Relaxed crystal structures

SrAuO2 (C2/m), relaxed in r2SCAN:
{"group": "C2/m", "cell": {"a": 7.087, "b": 9.85, "c": 3.624, "beta": 89.94}, "sites": [["Sr", "4e", 0.25, 0.25, 0], ["Au", "2c", 0, 0, 0.5], ["Au", "2d", 0, 0.5, 0.5], ["O", "4h", 0, 0.2061, 0.5], ["O", "4i", 0.2508, 0, 0.7742]]}

RbAgO2 (Cmcm), relaxed in r2SCAN:
{"group": "Cmcm", "cell": {"a": 4.6, "b": 12.419, "c": 5.943}, "sites": [["Rb", "4c", 0, 0.2021, 0.25], ["Ag", "4c", 0, 0.4973, 0.25], ["O", "8f", 0, 0.3921, 0.5054]]}
